Relaxed point defects in Zr3SiO8 (I-42m)

Each is one defect in a periodic cell, named by the atoms that it adds and removes. Nearby atoms may have rearranged, and its site needn't be the most stable one. Unless it was free, the lattice is the bulk crystal's, which may come from another functional.

One Zr vacancy (O64Si8Zr23, charge -4), relaxed in r2SCAN:
95
Lattice="-9.9327 0 0 0 -9.9327 0 -4.9663 -4.9663 10.4552" pbc="T T T"
Zr -4.995 -9.941 0.034
Zr -4.936 -4.949 0.034
Si -7.447 -2.483 0.005
Si -2.486 -2.474 0.004
Zr -9.94 -9.86 0.065
Zr -9.927 -5.03 0.065
O -1.641 -8.607 0.795
O -8.293 -6.283 0.794
O -6.389 -3.442 0.843
O -3.543 -1.514 0.842
O -6.432 -8.408 0.854
O -3.501 -6.482 0.852
O -1.452 -3.422 0.874
O -8.481 -1.534 0.875
O -8.96 -8.98 1.558
O -0.973 -5.91 1.558
O -4.054 -8.998 1.694
O -5.879 -5.891 1.695
O -8.995 -4.017 1.696
O -3.975 -4.041 1.711
O -5.957 -0.916 1.712
O -0.939 -0.941 1.696
Zr -7.591 -9.838 2.594
Zr -2.392 -9.791 2.628
Zr -4.969 -7.446 2.619
Zr -7.546 -5.104 2.628
Zr -2.345 -5.058 2.596
Zr -9.935 -2.48 2.601
Zr -4.968 -2.48 2.611
O -8.38 -11.502 3.528
O -3.402 -11.426 3.509
O -6.503 -8.389 3.525
O -3.428 -6.512 3.525
O -6.529 -3.473 3.51
O -11.484 -3.395 3.529
O -11.467 -8.423 3.665
O -8.396 -6.479 3.661
O -4.022 -8.901 4.346
O -5.908 -5.999 4.346
O -10.895 -10.95 4.369
O -5.929 -10.994 4.379
O -8.77 -9.091 4.427
O -11.096 -5.809 4.428
O -8.969 -3.95 4.368
O -4.001 -3.907 4.378
Zr -2.496 -12.385 5.188
Si -9.893 -9.957 5.244
Si -4.97 -9.936 5.217
Zr -7.516 -7.456 5.157
Zr -12.348 -7.443 5.157
Si -4.961 -4.964 5.218
Si -9.972 -4.941 5.244
Zr -7.436 -2.513 5.189
O -8.956 -11.004 6.147
O -3.945 -10.906 6.097
O -5.97 -8.974 6.123
O -10.862 -8.944 6.142
O -9.003 -5.956 6.14
O -3.962 -5.926 6.124
O -5.987 -3.993 6.096
O -10.908 -3.894 6.147
O -11.496 -11.458 6.919
O -6.505 -11.489 6.898
O -8.385 -8.385 6.937
O -3.41 -8.374 6.902
O -11.479 -6.512 6.937
O -6.521 -6.523 6.902
O -8.368 -3.44 6.918
O -3.426 -3.408 6.898
Zr -9.931 -12.413 7.84
Zr -4.964 -12.412 7.836
Zr -12.413 -9.907 7.845
Zr -7.424 -9.932 7.833
Zr -9.93 -7.447 7.841
Zr -4.964 -7.446 7.84
Zr -12.438 -4.964 7.833
Zr -7.448 -4.989 7.845
O -5.902 -13.959 8.739
O -13.962 -10.864 8.739
O -10.89 -13.976 8.759
O -8.976 -10.847 8.757
O -10.859 -8.984 8.779
O -5.892 -9.001 8.774
O -13.973 -5.89 8.774
O -9.007 -5.906 8.777
O -8.521 -13.387 9.529
O -13.405 -13.34 9.535
O -6.461 -11.481 9.534
O -11.345 -11.435 9.53
O -8.424 -8.465 9.58
O -13.376 -8.448 9.554
O -11.443 -6.423 9.58
O -6.49 -6.441 9.553
Si -12.391 -12.372 10.434
Si -7.475 -12.45 10.433

One Zr vacancy (O64Si8Zr23, charge -3, atomic moments summing to 0.8 μB), relaxed in r2SCAN:
95
Lattice="-9.9327 0 0 0 -9.9327 0 -4.9663 -4.9663 10.4552" pbc="T T T"
Zr -4.998 -9.937 0.036
Zr -4.939 -4.945 0.018
Si -7.448 -2.489 0.006
Si -2.492 -2.483 0.007
Zr -9.945 -9.879 0.06
O -1.635 -8.629 0.806
O -8.288 -6.273 0.765
O -3.557 -1.524 0.841
O -6.437 -8.409 0.856
O -3.388 -6.432 0.895
O -6.413 -3.462 0.85
O -1.485 -3.483 0.866
O -8.501 -1.579 0.89
O -8.969 -9 1.548
O -0.941 -5.986 1.609
O -4.046 -8.991 1.688
O -5.856 -5.91 1.679
O -9.079 -4.102 1.722
O -4.008 -4.028 1.719
O -0.955 -0.973 1.688
O -5.972 -0.909 1.706
Zr -7.603 -9.832 2.601
Zr -2.387 -9.798 2.635
Zr -4.978 -7.468 2.632
Zr -7.522 -5.11 2.624
Zr -2.445 -4.989 2.648
Zr -9.924 -2.481 2.61
Zr -4.992 -2.447 2.621
O -8.38 -11.501 3.533
O -3.411 -11.427 3.516
O -6.502 -8.399 3.536
O -3.448 -6.494 3.536
O -6.529 -3.47 3.514
O -11.498 -3.378 3.523
O -8.39 -6.484 3.632
O -11.479 -8.406 3.652
O -4.02 -8.9 4.344
O -5.925 -5.988 4.337
O -5.929 -11 4.388
O -10.895 -10.941 4.361
O -8.773 -9.087 4.425
O -11.099 -5.785 4.395
O -8.967 -3.942 4.369
O -3.966 -3.946 4.356
Zr -2.491 -12.369 5.197
Si -9.892 -9.955 5.245
Si -4.972 -9.931 5.219
Zr -12.349 -7.442 5.155
Zr -7.528 -7.448 5.15
Si -4.959 -4.969 5.21
Si -9.974 -4.932 5.237
Zr -7.437 -2.511 5.201
O -3.943 -10.903 6.093
O -5.973 -8.967 6.12
O -10.871 -8.943 6.137
O -9.011 -5.96 6.125
O -3.978 -5.939 6.127
O -5.964 -3.976 6.088
O -10.911 -3.895 6.143
O -8.955 -10.994 6.155
O -11.485 -11.457 6.913
O -6.51 -11.491 6.94
O -8.393 -8.375 6.927
O -3.407 -8.366 6.9
O -11.479 -6.501 6.923
O -6.529 -6.512 6.891
O -8.367 -3.444 6.92
O -3.423 -3.412 6.884
Zr -9.921 -12.408 7.843
Zr -4.946 -12.421 7.834
Zr -12.395 -9.9 7.819
Zr -7.432 -9.906 7.825
Zr -9.932 -7.432 7.833
Zr -4.968 -7.428 7.812
Zr -12.432 -4.957 7.835
Zr -7.447 -4.986 7.845
O -5.912 -13.949 8.75
O -13.943 -10.856 8.718
O -10.881 -13.975 8.759
O -8.947 -10.857 8.78
O -10.855 -8.978 8.777
O -5.881 -8.994 8.758
O -13.97 -5.895 8.776
O -9.008 -5.895 8.776
O -8.519 -13.36 9.545
O -13.4 -13.342 9.521
O -11.328 -11.439 9.524
O -6.397 -11.464 9.629
O -13.381 -8.467 9.566
O -8.43 -8.464 9.571
O -6.489 -6.455 9.557
O -11.451 -6.43 9.582
Si -7.454 -12.464 10.45
Si -12.383 -12.375 10.42
Zr -14.844 -9.961 10.444

One Si vacancy (O64Si7Zr24, charge -4), loosely relaxed in r2SCAN:
95
Lattice="-9.9327 0 0 0 -9.9327 0 -4.9663 -4.9663 10.4552" pbc="T T T"
Zr -9.933 -9.934 0.005
Si -2.442 -7.492 0.027
Zr -0.001 -4.967 0
Si -7.492 -2.443 0.027
Zr -4.967 -0.001 0
O -6.406 -8.397 0.842
O -8.396 -6.406 0.841
O -1.536 -3.527 0.843
O -3.528 -1.538 0.842
O -1.46 -8.472 0.927
O -3.45 -6.485 0.89
O -6.484 -3.45 0.89
O -8.473 -1.462 0.925
O -8.968 -8.968 1.607
O -0.966 -0.965 1.607
O -3.992 -9.036 1.703
O -5.894 -5.893 1.663
O -0.897 -5.942 1.703
O -9.035 -3.992 1.702
O -4.04 -4.041 1.663
O -5.943 -0.898 1.703
Zr -4.905 -7.456 2.573
Zr -2.478 -5.03 2.573
Zr -7.456 -4.905 2.574
Zr -5.029 -2.478 2.572
Zr -2.411 -9.987 2.723
Zr -7.524 -9.88 2.723
Zr -9.881 -7.524 2.723
Zr -9.987 -2.412 2.722
O -3.553 -11.487 3.514
O -6.383 -8.379 3.514
O -3.411 -6.524 3.537
O -8.381 -6.382 3.514
O -11.487 -3.552 3.513
O -6.524 -3.41 3.537
O -8.402 -11.465 3.597
O -11.466 -8.402 3.598
O -11.134 -11.132 4.135
O -8.735 -8.734 4.137
O -5.955 -5.953 4.335
O -3.981 -3.981 4.334
O -5.994 -10.918 4.37
O -3.942 -8.948 4.37
O -10.92 -5.992 4.369
O -8.949 -3.941 4.37
Zr -7.477 -7.475 5.138
Zr -2.458 -2.458 5.138
Si -4.968 -9.933 5.227
Si -9.934 -4.967 5.227
Si -4.968 -4.967 5.227
Zr -7.477 -12.39 5.317
Zr -12.392 -7.474 5.316
O -3.942 -10.918 6.083
O -5.993 -8.947 6.083
O -8.949 -5.993 6.083
O -3.982 -5.954 6.119
O -5.954 -3.979 6.119
O -10.92 -3.941 6.083
O -8.735 -11.132 6.317
O -11.134 -8.733 6.317
O -11.466 -11.463 6.856
O -6.382 -11.486 6.939
O -8.403 -8.401 6.856
O -3.553 -8.379 6.938
O -6.524 -6.523 6.917
O -11.487 -6.381 6.939
O -8.381 -3.551 6.939
O -3.411 -3.41 6.917
Zr -9.881 -12.342 7.73
Zr -7.525 -9.987 7.732
Zr -12.344 -9.879 7.732
Zr -9.988 -7.523 7.73
Zr -4.905 -12.41 7.88
Zr -5.03 -7.455 7.88
Zr -7.457 -5.028 7.88
Zr -12.411 -4.904 7.881
O -5.893 -13.974 8.79
O -10.83 -13.925 8.751
O -8.968 -10.9 8.847
O -13.925 -10.831 8.75
O -10.898 -8.969 8.847
O -5.942 -9.036 8.75
O -13.973 -5.894 8.79
O -9.036 -5.942 8.75
O -11.394 -11.395 9.527
O -8.472 -8.474 9.527
O -8.396 -13.461 9.611
O -13.382 -13.383 9.564
O -6.407 -11.47 9.611
O -13.459 -8.398 9.61
O -6.484 -6.484 9.564
O -11.469 -6.407 9.611
Si -12.375 -12.376 10.427
Zr -9.934 -9.933 10.45
Si -7.491 -7.492 10.427

One Si vacancy (O64Si7Zr24, charge -3, atomic moments summing to 0.9 μB), loosely relaxed in r2SCAN:
95
Lattice="-9.9327 0 0 0 -9.9327 0 -4.9663 -4.9663 10.4552" pbc="T T T"
Zr -9.931 -9.932 0.014
Si -2.444 -7.488 0.025
Zr -9.932 -4.966 0.002
Si -7.488 -2.445 0.024
Zr -4.965 0 0.001
O -6.404 -8.398 0.846
O -8.398 -6.405 0.844
O -1.536 -3.528 0.845
O -3.529 -1.536 0.843
O -1.462 -8.468 0.93
O -3.455 -6.482 0.885
O -6.482 -3.454 0.885
O -8.468 -1.463 0.928
O -8.968 -8.968 1.629
O -0.965 -0.965 1.618
O -3.994 -9.034 1.703
O -5.895 -5.895 1.66
O -0.903 -5.937 1.701
O -9.034 -3.994 1.703
O -4.041 -4.042 1.656
O -5.938 -0.903 1.701
Zr -4.922 -7.46 2.57
Zr -2.481 -5.017 2.569
Zr -7.46 -4.921 2.57
Zr -5.017 -2.482 2.568
Zr -2.419 -9.979 2.715
Zr -7.509 -9.904 2.706
Zr -9.904 -7.51 2.706
Zr -9.979 -2.42 2.714
O -3.538 -11.489 3.515
O -6.415 -8.379 3.519
O -3.415 -6.524 3.527
O -8.38 -6.413 3.518
O -11.49 -3.536 3.516
O -6.524 -3.414 3.528
O -8.409 -11.46 3.603
O -11.461 -8.408 3.604
O -11.13 -11.128 4.155
O -8.744 -8.742 4.17
O -5.956 -5.954 4.338
O -3.981 -3.98 4.333
O -5.99 -10.92 4.367
O -3.954 -8.943 4.365
O -10.923 -5.987 4.366
O -8.944 -3.951 4.365
Si -4.969 -9.933 5.227
Zr -7.455 -7.452 5.169
Si -9.935 -4.967 5.227
Si -4.967 -4.966 5.225
Zr -2.47 -2.468 5.151
Zr -7.457 -12.411 5.292
Zr -12.414 -7.452 5.29
O -3.95 -10.921 6.088
O -5.986 -8.942 6.089
O -8.945 -5.985 6.089
O -3.98 -5.953 6.115
O -5.953 -3.978 6.115
O -10.922 -3.948 6.088
O -8.737 -11.124 6.293
O -11.127 -8.735 6.293
O -11.457 -11.453 6.85
O -6.405 -11.487 6.936
O -8.41 -8.407 6.853
O -3.526 -8.377 6.935
O -6.522 -6.52 6.927
O -11.489 -6.405 6.935
O -8.379 -3.526 6.936
O -3.408 -3.408 6.922
Zr -9.898 -12.354 7.744
Zr -7.51 -9.97 7.748
Zr -12.357 -9.896 7.747
Zr -9.971 -7.507 7.749
Zr -4.917 -12.41 7.881
Zr -5.013 -7.454 7.884
Zr -7.455 -5.011 7.883
Zr -12.41 -4.916 7.883
O -5.89 -13.973 8.793
O -10.833 -13.928 8.752
O -8.968 -10.899 8.83
O -13.929 -10.834 8.751
O -10.897 -8.97 8.829
O -5.936 -9.031 8.752
O -13.972 -5.892 8.792
O -9.03 -5.935 8.752
O -11.398 -11.398 9.523
O -8.468 -8.469 9.523
O -8.395 -13.462 9.609
O -13.384 -13.386 9.569
O -6.405 -11.467 9.609
O -13.46 -8.398 9.607
O -6.479 -6.48 9.567
O -11.466 -6.407 9.607
Si -12.378 -12.378 10.431
Zr -9.934 -9.934 10.441
Si -7.487 -7.488 10.429

One interstitial O atom (O65Si8Zr24, charge -2), loosely relaxed in r2SCAN:
97
Lattice="-9.9327 0 0 0 -9.9327 0 -4.9663 -4.9663 10.4552" pbc="T T T"
Zr -9.93 -9.934 0.022
Zr -4.964 -9.933 0.027
Si -2.498 -7.434 0.009
Zr -9.932 -4.97 0.027
Si -7.434 -2.499 0.008
Si -7.432 -7.431 0.097
Zr -4.968 -4.962 0.076
Si -2.501 -2.5 0.097
O -6.583 -8.732 0.786
O -8.742 -6.594 0.781
O -1.2 -3.349 0.786
O -3.34 -1.191 0.782
O -1.512 -8.422 0.897
O -3.514 -6.419 0.884
O -6.421 -3.51 0.888
O -8.421 -1.512 0.898
O -6.42 -6.409 1.323
O -3.522 -3.513 1.324
O -9.013 -9.018 1.73
O -4.093 -8.876 1.727
O -1.056 -5.84 1.727
O -8.879 -4.099 1.728
O -5.833 -1.053 1.728
O -0.914 -0.92 1.73
O -4.962 -4.97 2.292
Zr -7.399 -9.949 2.583
Zr -2.537 -9.916 2.579
Zr -9.948 -7.395 2.579
Zr -4.986 -7.28 2.611
Zr -7.291 -4.984 2.627
Zr -2.651 -4.948 2.613
Zr -4.947 -2.64 2.626
Zr -9.915 -2.533 2.583
O -8.389 -11.474 3.535
O -3.425 -11.517 3.504
O -11.44 -8.424 3.537
O -6.468 -8.375 3.506
O -8.348 -6.506 3.504
O -11.489 -3.464 3.506
O -3.375 -6.558 3.612
O -6.533 -3.397 3.627
O -10.914 -10.967 4.363
O -5.98 -10.918 4.374
O -3.9 -8.994 4.376
O -8.897 -8.949 4.362
O -10.871 -6.031 4.376
O -5.958 -5.981 4.386
O -8.945 -3.952 4.373
O -3.949 -3.974 4.386
Si -9.913 -9.951 5.21
Si -4.945 -9.951 5.231
Zr -12.364 -7.501 5.245
Zr -7.445 -7.482 5.207
Si -9.913 -4.986 5.23
Zr -12.381 -2.486 5.207
Zr -7.47 -12.394 5.255
Si -4.951 -4.98 5.277
O -3.962 -10.973 6.099
O -8.923 -10.938 6.117
O -10.903 -8.96 6.109
O -5.932 -8.926 6.092
O -8.891 -5.97 6.099
O -3.952 -5.979 6.135
O -10.936 -3.999 6.092
O -5.945 -3.984 6.143
O -11.452 -11.485 6.877
O -6.497 -11.484 6.945
O -8.378 -8.411 6.878
O -3.401 -8.409 6.942
O -11.455 -6.531 6.941
O -6.494 -6.527 6.907
O -8.38 -3.433 6.945
O -3.403 -3.438 6.908
Zr -9.934 -12.418 7.863
Zr -4.927 -12.432 7.866
Zr -12.392 -9.971 7.859
Zr -7.447 -9.932 7.862
Zr -9.894 -7.473 7.859
Zr -4.966 -7.464 7.864
Zr -12.403 -4.968 7.865
Zr -7.433 -5.004 7.865
O -10.84 -13.984 8.74
O -13.978 -10.847 8.737
O -5.882 -9.025 8.741
O -9.018 -5.887 8.737
O -5.919 -13.946 8.802
O -9.003 -10.862 8.798
O -10.864 -9.001 8.801
O -13.943 -5.923 8.795
O -11.464 -11.464 9.467
O -8.402 -8.402 9.469
O -13.408 -13.413 9.554
O -8.476 -13.382 9.601
O -6.484 -11.389 9.6
O -13.39 -8.47 9.599
O -11.396 -6.476 9.598
O -6.452 -6.457 9.554

One interstitial O atom (O65Si8Zr24, charge -1, atomic moments summing to 0.9 μB), loosely relaxed in r2SCAN:
97
Lattice="-9.9327 0 0 0 -9.9327 0 -4.9663 -4.9663 10.4552" pbc="T T T"
Zr -4.964 -9.936 0.014
Si -7.46 -7.466 0.035
Si -2.492 -7.44 0.005
Zr -9.928 -4.969 0.015
Si -7.435 -2.497 0.006
Si -2.468 -2.473 0.037
Zr -9.929 -0.003 0.002
Zr -4.962 -4.967 0.065
O -6.56 -8.656 0.802
O -8.651 -6.565 0.801
O -1.275 -3.373 0.802
O -3.369 -1.281 0.802
O -1.502 -8.431 0.891
O -3.498 -6.434 0.892
O -6.429 -3.502 0.893
O -8.427 -1.506 0.891
O -6.317 -6.321 1.445
O -3.61 -3.615 1.444
O -9.01 -9.016 1.707
O -4.071 -8.924 1.714
O -1.008 -5.862 1.714
O -8.917 -4.078 1.716
O -5.855 -1.014 1.716
O -0.916 -0.923 1.707
O -4.964 -4.972 2.239
Zr -7.419 -9.942 2.587
Zr -2.512 -9.929 2.585
Zr -9.936 -7.42 2.586
Zr -4.955 -7.368 2.643
Zr -7.367 -4.962 2.65
Zr -2.562 -4.977 2.643
Zr -4.969 -2.564 2.648
Zr -9.921 -2.513 2.587
O -8.397 -11.467 3.539
O -3.422 -11.499 3.521
O -11.438 -8.427 3.541
O -6.481 -8.389 3.523
O -8.365 -6.51 3.521
O -11.474 -3.451 3.523
O -3.364 -6.567 3.606
O -6.543 -3.387 3.615
O -10.918 -10.957 4.358
O -5.968 -10.929 4.365
O -3.927 -8.969 4.364
O -8.906 -8.947 4.357
O -10.895 -6.004 4.364
O -5.95 -5.975 4.359
O -8.934 -3.964 4.364
O -3.957 -3.982 4.357
Si -9.916 -9.948 5.216
Si -4.949 -9.947 5.229
Zr -12.365 -7.498 5.249
Zr -7.45 -7.478 5.215
Si -9.916 -4.982 5.229
Zr -12.385 -2.482 5.214
Zr -7.471 -12.393 5.255
Si -4.952 -4.979 5.262
O -3.957 -10.958 6.099
O -8.927 -10.937 6.118
O -10.906 -8.957 6.113
O -5.941 -8.934 6.097
O -8.906 -5.975 6.1
O -3.952 -5.979 6.122
O -10.929 -3.989 6.097
O -5.949 -3.982 6.128
O -11.458 -11.486 6.897
O -6.499 -11.481 6.935
O -8.377 -8.406 6.897
O -3.403 -8.409 6.932
O -11.455 -6.528 6.933
O -6.491 -6.52 6.894
O -8.383 -3.432 6.935
O -3.411 -3.44 6.893
Zr -4.939 -12.432 7.849
Zr -4.96 -7.46 7.848
Zr -12.405 -4.972 7.848
Zr -7.433 -4.994 7.849
Zr -9.928 -12.42 7.861
Zr -12.394 -9.962 7.859
Zr -7.445 -9.937 7.862
Zr -9.903 -7.471 7.859
O -10.852 -13.979 8.747
O -13.971 -10.86 8.743
O -5.886 -9.013 8.748
O -9.005 -5.894 8.744
O -5.918 -13.947 8.788
O -8.997 -10.868 8.799
O -10.862 -9.002 8.802
O -13.941 -5.924 8.781
O -13.422 -13.424 9.534
O -11.454 -11.458 9.518
O -8.407 -8.411 9.518
O -6.442 -6.444 9.536
O -8.468 -13.394 9.595
O -6.471 -11.397 9.595
O -13.394 -8.468 9.594
O -11.398 -6.471 9.594

One interstitial O atom (O65Si8Zr24, charge -3, atomic moments summing to 0.8 μB), loosely relaxed in r2SCAN:
97
Lattice="-9.9327 0 0 0 -9.9327 0 -4.9663 -4.9663 10.4552" pbc="T T T"
Zr -9.927 -9.938 0.022
Zr -4.964 -9.934 0.029
Si -2.484 -7.448 0.02
Zr -9.931 -4.969 0.03
Si -7.44 -2.493 0.025
Si -7.44 -7.435 0.095
Zr -4.967 -4.965 0.079
Si -2.497 -2.492 0.095
O -6.589 -8.737 0.781
O -8.763 -6.606 0.769
O -1.195 -3.343 0.781
O -3.327 -1.171 0.769
O -1.493 -8.44 0.896
O -8.436 -1.497 0.896
O -3.454 -6.478 0.954
O -6.468 -3.464 0.958
O -6.462 -6.423 1.34
O -3.507 -3.472 1.34
O -9.011 -9.018 1.735
O -4.103 -8.897 1.734
O -1.035 -5.829 1.734
O -8.895 -4.103 1.736
O -5.83 -1.037 1.736
O -0.914 -0.921 1.734
O -4.952 -4.98 2.291
Zr -7.396 -9.943 2.584
Zr -2.541 -9.92 2.577
Zr -9.945 -7.391 2.577
Zr -4.977 -7.262 2.575
Zr -7.284 -4.971 2.606
Zr -2.668 -4.956 2.577
Zr -4.96 -2.648 2.604
Zr -9.921 -2.536 2.584
O -8.385 -11.479 3.53
O -3.433 -11.515 3.5
O -11.445 -8.42 3.529
O -6.46 -8.372 3.504
O -8.35 -6.498 3.499
O -11.492 -3.472 3.504
O -3.385 -6.547 3.633
O -6.523 -3.407 3.651
O -10.914 -10.968 4.351
O -5.99 -10.908 4.38
O -3.887 -9.003 4.383
O -8.896 -8.949 4.35
O -10.862 -6.043 4.383
O -5.962 -5.978 4.389
O -3.953 -3.969 4.389
O -8.955 -3.942 4.38
Si -9.912 -9.951 5.2
Si -4.944 -9.95 5.232
Zr -12.363 -7.501 5.245
Zr -7.442 -7.475 5.197
Si -9.913 -4.988 5.232
Zr -12.388 -2.49 5.197
Zr -7.473 -12.392 5.259
Si -4.953 -4.978 5.273
O -3.969 -10.982 6.098
O -8.924 -10.938 6.101
O -10.903 -8.96 6.093
O -5.923 -8.918 6.091
O -8.883 -5.962 6.098
O -3.956 -5.975 6.138
O -10.945 -4.008 6.091
O -5.944 -3.986 6.15
O -11.449 -11.482 6.857
O -6.501 -11.48 6.95
O -8.381 -8.414 6.857
O -3.399 -8.411 6.946
O -11.454 -6.532 6.946
O -6.495 -6.53 6.911
O -3.401 -3.436 6.911
O -8.383 -3.43 6.95
Zr -9.945 -12.409 7.872
Zr -4.931 -12.431 7.87
Zr -12.382 -9.979 7.87
Zr -7.457 -9.92 7.873
Zr -9.886 -7.484 7.87
Zr -4.962 -7.466 7.867
Zr -12.4 -4.971 7.868
Zr -7.435 -5.001 7.869
O -10.835 -13.995 8.74
O -13.986 -10.843 8.733
O -5.871 -9.03 8.739
O -9.022 -5.879 8.733
O -5.918 -13.948 8.799
O -8.987 -10.879 8.773
O -10.877 -8.988 8.772
O -13.941 -5.924 8.788
O -11.505 -11.51 9.429
O -8.356 -8.36 9.43
O -13.421 -13.428 9.558
O -8.462 -13.392 9.608
O -6.473 -11.403 9.607
O -13.392 -8.464 9.61
O -11.402 -6.473 9.61
O -6.438 -6.444 9.557

One interstitial Zr atom (O64Si8Zr25, charge +4), loosely relaxed in r2SCAN:
97
Lattice="-9.9327 0 0 0 -9.9327 0 -4.9663 -4.9663 10.4552" pbc="T T T"
Si -2.405 -7.502 0.014
Zr -9.764 -5.06 0.016
Zr -4.889 -5.002 0.028
Si -7.328 -2.516 0.017
Zr -9.89 -0.055 0.026
O -3.637 -1.364 0.547
O -0.827 -3.478 0.803
O -1.445 -8.523 0.942
O -6.387 -8.431 0.904
O -6.197 -3.397 0.897
O -8.378 -6.587 0.955
O -3.349 -6.493 0.966
O -8.385 -1.611 0.959
Zr -2.364 -2.623 1.529
O -8.973 -9.109 1.677
O -3.987 -9.012 1.675
O -5.775 -5.918 1.71
O -0.832 -5.945 1.732
O -8.637 -4.175 1.656
O -5.913 -0.909 1.717
O -3.841 -4.015 1.778
O -1.007 -1.055 1.791
Zr -5.013 -7.587 2.614
Zr -9.84 -7.543 2.586
Zr -9.601 -2.734 2.584
Zr -7.454 -9.976 2.678
Zr -2.427 -9.744 2.746
Zr -2.448 -5.335 2.745
Zr -7.336 -5.19 2.734
Zr -5.201 -2.534 2.697
O -3.394 -1.621 3.234
O -1.58 -3.419 3.311
O -6.584 -8.379 3.562
O -11.5 -8.191 3.6
O -8.483 -6.536 3.635
O -6.677 -3.449 3.611
O -8.466 -11.412 3.657
O -3.642 -6.563 3.696
O -5.988 -10.974 4.317
O -3.982 -9.024 4.317
O -9.06 -3.957 4.31
O -11.151 -10.777 4.44
O -9.017 -8.929 4.373
O -6.087 -5.928 4.427
O -11.149 -5.837 4.393
O -4.081 -3.92 4.399
Zr -2.54 -12.392 5.21
Si -5.023 -9.957 5.225
Si -10.055 -4.917 5.237
Zr -7.55 -12.368 5.288
Si -10.022 -9.899 5.268
Zr -7.532 -7.454 5.298
Zr -2.623 -7.421 5.308
Si -5.044 -4.945 5.276
O -4.049 -10.993 6.063
O -6.024 -8.943 6.075
O -9.115 -5.989 6.065
O -11.018 -3.849 6.06
O -9.057 -10.911 6.162
O -10.971 -8.832 6.158
O -4.099 -5.951 6.192
O -6.059 -3.949 6.161
O -6.574 -11.459 6.92
O -11.557 -11.43 6.94
O -3.497 -8.426 6.912
O -11.633 -6.418 6.884
O -8.503 -3.408 6.864
O -3.479 -3.403 6.911
O -8.431 -8.371 6.987
O -6.609 -6.491 6.959
Zr -10.133 -7.444 7.644
Zr -9.986 -12.309 7.829
Zr -4.974 -12.325 7.827
Zr -5.012 -7.426 7.833
Zr -7.337 -4.753 7.755
Zr -12.396 -9.863 7.914
Zr -7.417 -9.893 7.891
Zr -12.511 -4.886 7.902
O -8.906 -6.004 8.606
O -10.834 -13.952 8.719
O -5.787 -9.057 8.728
O -5.799 -13.938 8.787
O -13.825 -10.962 8.809
O -10.749 -9.002 8.78
O -8.905 -10.901 8.857
O -13.94 -5.994 8.867
O -6.479 -6.381 9.521
O -13.313 -13.513 9.605
O -8.359 -13.475 9.57
O -6.347 -11.476 9.612
O -11.339 -11.426 9.613
O -13.213 -8.55 9.601
Si -7.99 -6.898 9.569
O -11.365 -6.432 9.561
O -8.252 -8.471 9.679
Zr -10.034 -14.782 10.449
Si -12.362 -12.444 10.441

One interstitial Zr atom (O64Si8Zr25, charge +3, atomic moments summing to 0.8 μB), loosely relaxed in r2SCAN:
97
Lattice="-9.9327 0 0 0 -9.9327 0 -4.9663 -4.9663 10.4552" pbc="T T T"
Zr -5.051 -9.827 0
Si -2.413 -7.491 0.004
Zr -9.781 -5.022 0.019
Si -7.331 -2.506 0.006
Zr -9.902 -0.06 0.032
Zr -4.903 -5.001 0.052
O -3.617 -1.371 0.575
O -0.709 -3.33 0.723
O -6.404 -8.456 0.901
O -1.445 -8.51 0.921
O -3.365 -6.489 0.95
O -6.229 -3.399 0.89
O -8.354 -1.572 0.948
O -8.385 -6.581 0.952
Zr -2.368 -2.74 1.562
O -8.988 -9.096 1.686
O -3.984 -9.007 1.67
O -5.816 -5.952 1.692
O -0.828 -5.926 1.705
O -8.65 -4.166 1.673
O -5.9 -0.907 1.709
O -3.984 -4.045 1.84
O -0.988 -1.056 1.778
Zr -4.996 -7.573 2.617
Zr -9.867 -7.524 2.587
Zr -9.608 -2.69 2.569
Zr -7.443 -9.962 2.657
Zr -2.425 -9.8 2.707
Zr -7.345 -5.183 2.732
Zr -5.202 -2.535 2.696
Zr -2.428 -5.31 2.755
O -3.384 -1.651 3.256
O -11.472 -3.439 3.36
O -8.449 -11.395 3.649
O -6.576 -8.375 3.56
O -11.519 -8.228 3.572
O -8.484 -6.538 3.633
O -6.673 -3.452 3.617
O -3.668 -6.564 3.713
O -5.988 -10.973 4.32
O -3.98 -9.038 4.313
O -9.046 -3.951 4.328
O -11.137 -10.79 4.435
O -9.02 -8.919 4.384
O -11.106 -5.885 4.39
O -6.091 -5.921 4.423
O -4.074 -3.909 4.431
Zr -2.532 -12.399 5.218
Si -5.022 -9.96 5.224
Si -10.044 -4.925 5.233
Zr -7.555 -12.375 5.281
Si -10.02 -9.902 5.266
Zr -7.532 -7.459 5.293
Zr -2.62 -7.431 5.281
Si -5.045 -4.947 5.278
O -4.046 -10.992 6.069
O -6.025 -8.944 6.069
O -9.102 -5.983 6.081
O -11.025 -3.877 6.065
O -9.053 -10.91 6.161
O -10.971 -8.839 6.156
O -4.1 -5.948 6.198
O -6.062 -3.954 6.166
O -6.573 -11.457 6.915
O -11.551 -11.433 6.943
O -3.498 -8.425 6.904
O -6.6 -6.492 6.93
O -11.641 -6.428 6.878
O -8.498 -3.405 6.879
O -3.474 -3.394 6.927
O -8.428 -8.367 7.006
Zr -10.139 -7.438 7.647
Zr -9.985 -12.314 7.841
Zr -4.976 -12.319 7.834
Zr -5.012 -7.417 7.824
Zr -7.335 -4.774 7.759
Zr -12.396 -9.861 7.909
Zr -7.423 -9.901 7.893
Zr -12.506 -4.886 7.898
O -8.904 -6.027 8.632
O -10.828 -13.964 8.721
O -5.794 -9.048 8.712
O -5.803 -13.928 8.782
O -13.835 -10.942 8.808
O -10.744 -9.003 8.778
O -8.918 -10.895 8.858
O -13.939 -5.99 8.866
O -11.358 -6.438 9.545
O -6.487 -6.343 9.458
O -13.321 -13.508 9.605
O -8.365 -13.473 9.566
O -6.367 -11.459 9.594
O -11.346 -11.438 9.611
O -13.212 -8.537 9.587
Si -7.976 -6.905 9.613
O -8.226 -8.487 9.73
Si -12.37 -12.448 10.45
